Relaxed crystal structures

ScB2O4F (Amm2), relaxed in r2SCAN:
{"group": "Amm2", "cell": {"a": 3.225, "b": 13.137, "c": 4.2}, "sites": [["Sc", "2a", 0, 0, 0], ["F", "2a", 0, 0, 0.489], ["O", "4e", 0.5, 0.1029, -0.0215], ["B", "4e", 0.5, 0.1998, 0.8634], ["O", "4e", 0.5, 0.2132, 0.5413]]}

LuB2O4F (Amm2), relaxed in r2SCAN:
{"group": "Amm2", "cell": {"a": 3.416, "b": 13.375, "c": 4.304}, "sites": [["Lu", "2a", 0, 0, 0], ["F", "2a", 0, 0, 0.4962], ["O", "4e", 0.5, 0.1058, 0.9799], ["B", "4e", 0.5, 0.2012, 0.8717], ["O", "4e", 0.5, 0.215, 0.5551]]}

NaLi2B2O4F (Amm2), relaxed in r2SCAN:
{"group": "Amm2", "cell": {"a": 3.244, "b": 14.219, "c": 4.384}, "sites": [["Na", "2a", 0, 0, 0.98], ["F", "2a", 0, 0, 0.4838], ["Li", "4e", 0.5, 0.0916, 0.4513], ["O", "4e", 0.5, 0.114, 0.0238], ["B", "4e", 0.5, 0.2016, 0.9274], ["O", "4e", 0.5, 0.2173, 0.6081]]}

NaLi2B2O4F (Ibam), relaxed in r2SCAN:
{"group": "Ibam", "cell": {"a": 14.237, "b": 4.394, "c": 6.396}, "sites": [["Na", "4a", 0, 0, 0.25], ["F", "4b", 0.5, 0, 0.25], ["Li", "8j", 0.0917, 0.4695, 0], ["O", "8j", 0.1145, 0.0451, 0], ["B", "8j", 0.2019, 0.947, 0], ["O", "8j", 0.2172, 0.6282, 0]]}

Li2BO2F (Pmc21), relaxed in r2SCAN:
{"group": "Pmc2_1", "cell": {"a": 3.248, "b": 8.037, "c": 4.364}, "sites": [["B", "2a", 0, 0.0853, 0.927], ["O", "2a", 0, 0.057, 0.6086], ["O", "2a", 0, 0.2417, 0.0231], ["Li", "2a", 0, 0.2854, 0.4557], ["Li", "2b", 0.5, 0.3759, 0.9612], ["F", "2b", 0.5, 0.3941, 0.5201]]}

Li3B2O4F (Amm2), relaxed in r2SCAN:
{"group": "Amm2", "cell": {"a": 3.07, "b": 13.617, "c": 4.338}, "sites": [["Li", "2a", 0, 0, 0.95], ["F", "2a", 0, 0, 0.4781], ["Li", "4e", 0.5, 0.0876, 0.4301], ["O", "4e", 0.5, 0.1059, -0.0037], ["B", "4e", 0.5, 0.1982, 0.904], ["O", "4e", 0.5, 0.217, 0.5845]]}

Li3B2O4F (Ibam), relaxed in r2SCAN:
{"group": "Ibam", "cell": {"a": 13.595, "b": 4.357, "c": 6.056}, "sites": [["Li", "4a", 0, 0, 0.25], ["F", "4b", 0.5, 0, 0.25], ["Li", "8j", 0.0876, 0.4546, 0], ["O", "8j", 0.1062, 0.0253, 0], ["B", "8j", 0.1984, 0.9314, 0], ["O", "8j", 0.217, 0.6131, 0]]}

NaLi2B2O4F (C2/c), relaxed in r2SCAN:
{"group": "C2/c", "cell": {"a": 14.316, "b": 4.387, "c": 6.318, "beta": 104.53}, "sites": [["Na", "4e", 0, 0.0051, 0.25], ["Li", "8f", 0.0964, 0.4652, 0.0382], ["B", "8f", 0.2035, 0.0597, 0.6855], ["O", "8f", 0.1199, 0.0375, 0.0651], ["O", "8f", 0.2179, 0.3792, 0.7091], ["F", "4e", 0, 0.504, 0.25]]}

Li3B2O4F (C2/c), relaxed in r2SCAN:
{"group": "C2/c", "cell": {"a": 13.613, "b": 4.353, "c": 5.988, "beta": 103.64}, "sites": [["Li", "4e", 0, 0.0127, 0.25], ["Li", "8f", 0.0919, 0.4552, 0.0399], ["B", "8f", 0.1997, 0.0694, 0.6841], ["O", "8f", 0.1108, 0.023, 0.062], ["O", "8f", 0.2175, 0.3883, 0.7113], ["F", "4e", 0, 0.4982, 0.25]]}

Li2BO2F (Pmc21), relaxed in HSE06:
{"group": "Pmc2_1", "cell": {"a": 3.287, "b": 8.021, "c": 4.369}, "sites": [["B", "2a", 0, 0.0851, 0.927], ["O", "2a", 0, 0.0565, 0.6096], ["O", "2a", 0, 0.2417, 0.0217], ["Li", "2a", 0, 0.2858, 0.4535], ["Li", "2b", 0.5, 0.3753, 0.9578], ["F", "2b", 0.5, 0.3937, 0.518]]}

Li3B2O4F (C2/c), relaxed in PBEsol:
{"group": "C2/c", "cell": {"a": 13.61, "b": 4.366, "c": 5.977, "beta": 103.33}, "sites": [["Li", "4e", 0, 0.0128, 0.25], ["Li", "8f", 0.0924, 0.4552, 0.0385], ["B", "8f", 0.1998, 0.0683, 0.6841], ["O", "8f", 0.1107, 0.024, 0.0608], ["O", "8f", 0.2174, 0.3873, 0.7111], ["F", "4e", 0, 0.4979, 0.25]]}

Li3B2O4F (P21), relaxed in r2SCAN:
{"group": "P2_1", "cell": {"a": 3.243, "b": 4.353, "c": 13.313, "beta": 88.24}, "sites": [["F", "2a", -0.0049, 0.52, 0.0639], ["Li", "2a", -0.0111, 0.9626, 0.075], ["Li", "2a", 0.4878, 0.4569, 0.1302], ["Li", "2a", 0.2488, 0.9593, 0.4744], ["O", "2a", 0.4839, 0.0234, 0.1569], ["O", "2a", 0.4254, 0.6077, 0.2677], ["O", "2a", 0.3333, 0.1075, 0.3349], ["O", "2a", 0.2537, 0.5244, 0.4444], ["B", "2a", 0.4181, 0.9267, 0.2505], ["B", "2a", 0.3327, 0.4271, 0.3515]]}

Li3B2O4F (P-1), relaxed in r2SCAN:
{"group": "P-1", "cell": {"a": 3.253, "b": 4.336, "c": 13.341, "alpha": 90.22, "beta": 88.64, "gamma": 89.91}, "sites": [["F", "2i", 0.9977, 0.7584, 0.0643], ["Li", "2i", 0.9915, 0.2186, 0.0755], ["Li", "2i", 0.4924, 0.7049, 0.1304], ["Li", "2i", 0.2481, 0.22, 0.4746], ["O", "2i", 0.4887, 0.2685, 0.1573], ["O", "2i", 0.4342, 0.8534, 0.268], ["O", "2i", 0.3342, 0.3542, 0.3346], ["O", "2i", 0.2527, 0.7738, 0.4437], ["B", "2i", 0.4231, 0.1729, 0.2506], ["B", "2i", 0.3353, 0.6746, 0.3514]]}
